Relaxed surfaces of Pb5Te4Se (R-3m)

Miller indices refer to the conventional cell with roughly a = 4.5 Å, c = 55.1 Å. A slab's termination, or an adsorbate's site, needn't be the most stable one. Unless it was free, the lattice is the bulk crystal's, which may come from another functional.

A (1 0 -1 10) slab (20 Pb, 4 Se and 16 Te atoms), relaxed in r2SCAN+rVV10 with the first 20 atoms held:
40
Lattice="4.5408 0 0 0 22.6881 0 0 0 24.2703" pbc="T T F"
Pb 2.27 16.016 10.42
Pb 2.27 6.784 10.53
Te 0 9.088 10.505
Pb 2.27 11.398 10.477
Te 0 13.701 10.452
Se 0 18.128 10.53
Pb 2.27 2.171 10.584
Te 0 4.48 10.555
Pb 2.27 20.241 10.641
Te 0 22.556 10.608
Pb 0 18.288 13.629
Pb 0 9.056 13.74
Te 2.27 11.36 13.715
Pb 0 13.67 13.686
Te 2.27 15.973 13.662
Se 2.27 20.4 13.74
Te 2.27 2.139 13.818
Pb 0 4.443 13.794
Te 2.27 6.752 13.765
Pb 0 22.513 13.851
Te 2.27 11.441 7.335
Te 2.27 2.191 7.428
Te 2.27 6.8 7.376
Pb 0 13.786 7.411
Pb 0 4.492 7.501
Pb 0 9.117 7.451
Se 2.27 15.891 7.516
Te 2.27 20.287 7.485
Pb 0 18.014 7.639
Pb 0 22.587 7.562
Pb 2.27 20.515 16.631
Pb 2.27 15.942 16.709
Pb 2.27 6.724 16.82
Pb 2.27 11.349 16.769
Te 0 13.649 16.843
Te 0 18.242 16.785
Se 0 22.638 16.755
Pb 2.27 2.055 16.86
Te 0 4.4 16.935
Te 0 9.04 16.894

A (2 1 -3 10) slab (40 Pb, 8 Se and 32 Te atoms), relaxed in r2SCAN+rVV10:
80
Lattice="12.0138 0 0 1.7163 19.1696 0 0 0 24.5697" pbc="T T F"
Te 4.316 10.12 7.232
Te 9.466 14.108 7.176
Te 2.619 18.032 7.195
Te 6.06 2.787 7.258
Pb 6.805 12.224 7.424
Pb 3.428 0.904 7.504
Pb 11.999 16.143 7.461
Pb 8.586 4.828 7.617
Se 11.138 6.509 7.556
Pb 1.635 8.239 7.63
Te 5.142 14.5 8.518
Te 1.766 3.158 8.639
Pb 2.707 12.342 8.638
Te 10.322 18.39 8.596
Pb 11.321 1.003 8.727
Te 12.025 10.582 8.664
Pb 7.86 16.261 8.678
Pb 4.499 4.957 8.773
Se 6.979 6.814 8.84
Pb 9.56 8.531 8.863
Pb 10.236 13.058 9.927
Pb 3.401 16.932 9.924
Pb 6.841 1.655 9.976
Pb 5.07 9.084 9.983
Pb 11.975 5.532 10.099
Te 7.651 11.074 10.088
Te 12.882 14.908 10.089
Te 6.026 18.816 10.125
Te 9.47 3.509 10.208
Se 2.517 7.302 10.161
Pb 2.579 1.997 11.448
Pb 5.943 13.423 11.376
Pb 11.145 17.264 11.417
Te 0.023 0.012 11.523
Pb 7.753 5.893 11.526
Se 10.278 7.68 11.506
Pb 12.834 9.444 11.493
Te 3.391 11.426 11.452
Te 8.557 15.322 11.501
Te 5.178 3.923 11.557
Pb 8.551 9.819 13.044
Te 11.126 11.789 13.013
Te 4.268 15.701 13.047
Te 7.747 0.391 13.068
Te 0.899 4.286 13.118
Pb 3.471 6.268 13.077
Se 6.027 8.032 13.063
Pb 1.711 13.715 13.121
Pb 10.362 2.29 13.194
Pb 6.876 17.618 13.153
Se 1.774 8.41 14.408
Te 6.834 12.203 14.361
Te 11.995 16.066 14.445
Te 3.422 0.804 14.481
Te 8.654 4.639 14.481
Pb 4.329 10.181 14.47
Pb 6.069 2.654 14.643
Pb 11.234 6.629 14.587
Pb 9.463 14.057 14.593
Pb 2.606 17.949 14.646
Pb 6.745 7.181 15.707
Se 9.325 8.899 15.73
Pb 11.805 10.755 15.797
Pb 4.984 14.709 15.842
Pb 1.584 3.37 15.932
Te 4.279 5.13 15.906
Te 2.525 12.554 15.93
Pb 10.161 18.621 15.892
Te 7.699 16.492 15.973
Te 11.162 1.212 16.052
Pb 2.656 7.473 16.939
Se 5.166 9.204 17.014
Pb 7.718 10.884 16.952
Pb 9.499 3.488 17.146
Pb 12.876 14.809 17.066
Pb 6.022 18.739 17.108
Te 11.988 5.592 17.338
Te 10.244 12.926 17.312
Te 6.838 1.605 17.394
Te 3.388 16.85 17.375

A (10-17) slab (30 Pb, 6 Se and 24 Te atoms), relaxed in r2SCAN+rVV10:
60
Lattice="9.0816 0 0 -2.2704 20.6669 0 0 0 24.9908" pbc="T T F"
Pb -0.017 0.392 7.307
Te 2.281 2.307 7.462
Te 6.804 2.339 7.482
Pb 0.024 4.425 8.084
Pb 4.528 4.696 8.169
Te 2.274 6.905 8.385
Te 6.803 6.899 8.378
Pb 4.516 9.048 8.92
Pb 0.073 9.129 8.939
Se 2.248 11.185 9.296
Se 6.828 11.185 9.3
Te 2.274 15.517 9.497
Te 6.809 15.544 9.507
Pb -0.022 13.151 9.6
Pb 4.614 13.175 9.58
Pb 0.072 17.687 9.969
Pb 4.496 17.656 9.957
Te 2.276 20.055 10.235
Te 6.808 20.088 10.21
Pb 2.338 1.6 10.455
Pb 6.757 1.623 10.487
Te 0.004 3.933 11.106
Te 4.536 3.961 11.107
Pb 6.85 6.134 11.374
Pb 2.242 6.144 11.546
Te -0.006 8.521 11.959
Te 4.543 8.516 11.959
Pb 2.286 10.8 12.245
Pb 6.797 10.783 12.26
Se 0.001 12.949 12.51
Se 4.54 12.955 12.481
Pb 2.255 15.105 12.746
Pb 6.826 15.122 12.73
Te -0.003 17.389 13.032
Te 4.546 17.383 13.032
Pb 2.299 19.761 13.445
Pb 6.772 19.77 13.617
Te 2.275 1.277 13.883
Te 6.807 1.305 13.885
Pb 0.054 3.614 14.503
Pb 4.473 3.638 14.535
Te 2.265 5.849 14.756
Te 6.814 5.817 14.781
Pb 0.045 8.249 15.034
Pb 4.468 8.217 15.022
Pb -0.073 12.729 15.411
Pb 4.563 12.753 15.391
Te 2.267 10.387 15.494
Te 6.813 10.361 15.484
Se 2.292 14.72 15.695
Se 6.794 14.72 15.691
Pb 4.468 16.775 16.052
Pb 0.025 16.857 16.071
Te 2.267 19 16.606
Te 6.82 19.006 16.613
Pb 2.283 0.542 16.822
Pb 6.787 0.813 16.907
Te 0.007 2.899 17.509
Te 4.53 2.93 17.529
Pb 6.828 4.846 17.683

A (10-14) slab (15 Pb, 3 Se and 12 Te atoms), relaxed in r2SCAN+rVV10:
30
Lattice="4.5408 0 0 0 19.2462 0 0 0 27.937" pbc="T T F"
Pb 0 10.542 7.735
Te 2.27 12.552 7.911
Pb 0 15.003 8.87
Te 2.27 17.068 9.359
Pb 0 0.033 10.345
Se 0 9.609 10.352
Te 2.27 2.158 10.921
Pb 2.27 11.423 10.982
Te 0 13.812 11.649
Pb 0 4.345 11.859
Pb 2.27 15.868 12.437
Te 2.27 6.498 12.464
Pb 0 8.693 13.199
Te 0 18.144 13.201
Pb 2.27 1.071 13.968
Se 2.27 10.694 13.968
Te 0 3.245 14.736
Pb 0 12.696 14.738
Pb 2.27 5.521 15.5
Te 2.27 14.89 15.473
Pb 0 17.044 16.078
Te 0 7.577 16.288
Pb 2.27 9.966 16.954
Te 2.27 19.231 17.015
Pb 0 2.109 17.592
Se 0 11.78 17.585
Te 2.27 4.321 18.578
Pb 0 6.386 19.067
Te 2.27 8.837 20.026
Pb 0 10.846 20.202
